Relaxed structures: Pm-3m NbIr3(100) on I41/amd YSi2(001)

1 cell of NbIr3(100) on 1 of YSi2(001), with [001] along [010]; the film is strained by +1.7% and +1.7% in the plane and −1.1% along its normal. The learned potential PET-MAD placed the film on the substrate, for up to three pairs of terminations. DFT then relaxed up to 6 Å on each side of the interface, with the rest of the substrate held and the rest of the film rigid, and the same atoms of each slab alone.

The interface (9 Ir, 3 Nb, 8 Si and 4 Y atoms), relaxed in r2SCAN+rVV10:
24
Lattice="3.9527 0 0 0 3.9527 0 0 0 38.4" pbc="T T F"
Si 1.979 3.947 7.292
Y 0.004 1.974 8.388
Si 1.98 3.949 9.579
Si 1.98 1.973 10.829
Y 0 3.951 12.02
Si 1.976 1.976 13.137
Si 0 1.976 14.389
Y 1.974 0.001 15.618
Si 3.95 1.979 16.773
Si 3.948 0.002 18.06
Y 1.972 1.979 19.211
Si 3.948 0.003 20.424
Ir 1.972 0.003 21.727
Ir 3.948 1.98 21.718
Nb 1.971 1.98 23.596
Ir 3.948 0.003 23.658
Ir 1.972 0.003 25.573
Ir 3.948 1.979 25.576
Nb 1.971 1.981 27.432
Ir 3.948 0.003 27.491
Ir 3.95 1.977 29.441
Ir 1.975 3.951 29.442
Nb 1.974 1.98 31.265
Ir 0.003 3.949 31.269

The strained slab of Pm-3m NbIr3(100) alone (9 Ir and 3 Nb atoms), relaxed in r2SCAN+rVV10:
12
Lattice="3.9527 0 0 0 3.9527 0 0 0 23.04" pbc="T T F"
Ir 1.97 0.007 6.833
Ir 3.946 1.984 6.833
Nb 1.97 1.984 8.521
Ir 3.946 0.008 8.621
Ir 1.97 0.007 10.572
Ir 3.946 1.984 10.572
Nb 1.968 1.985 12.399
Ir 3.946 0.007 12.458
Ir 1.973 0.003 14.409
Ir 3.947 1.982 14.408
Ir 0.001 0.001 16.236
Nb 1.972 1.984 16.232

The interface (9 Ir, 3 Nb, 8 Si and 4 Y atoms), relaxed in r2SCAN+rVV10:
24
Lattice="3.9527 0 0 0 3.9527 0 0 0 38.4" pbc="T T F"
Si 1.979 3.947 7.222
Y 0.004 1.974 8.318
Si 1.98 3.949 9.51
Si 1.98 1.973 10.759
Y 0 3.951 11.951
Si 1.976 1.976 13.068
Si 0 1.976 14.32
Y 1.976 0 15.52
Si 0 1.977 16.743
Si 3.952 0 18.019
Y 1.976 1.976 19.218
Si 0 0 20.366
Ir 1.976 0 21.835
Nb 0 1.976 22.036
Ir 0 0 23.791
Ir 1.976 1.976 23.792
Ir 1.977 0 25.733
Nb 0 1.976 25.822
Ir 1.975 1.977 27.637
Ir 0 3.952 27.638
Ir 1.976 3.951 29.6
Nb 0.003 1.979 29.668
Ir 0.002 0.001 31.391
Ir 1.98 1.973 31.39

The strained slab of Pm-3m NbIr3(100) alone (9 Ir and 3 Nb atoms), relaxed in r2SCAN+rVV10:
12
Lattice="3.9527 0 0 0 3.9527 0 0 0 23.04" pbc="T T F"
Nb 3.952 1.98 6.815
Ir 1.977 0.003 6.867
Ir 0 0.003 8.651
Ir 1.976 1.979 8.651
Ir 1.976 0.003 10.622
Nb 0 1.98 10.631
Ir 0 0.003 12.485
Ir 1.975 1.98 12.484
Ir 1.976 0.001 14.447
Nb 0.003 1.982 14.515
Ir 0.002 0.004 16.238
Ir 1.98 1.976 16.236
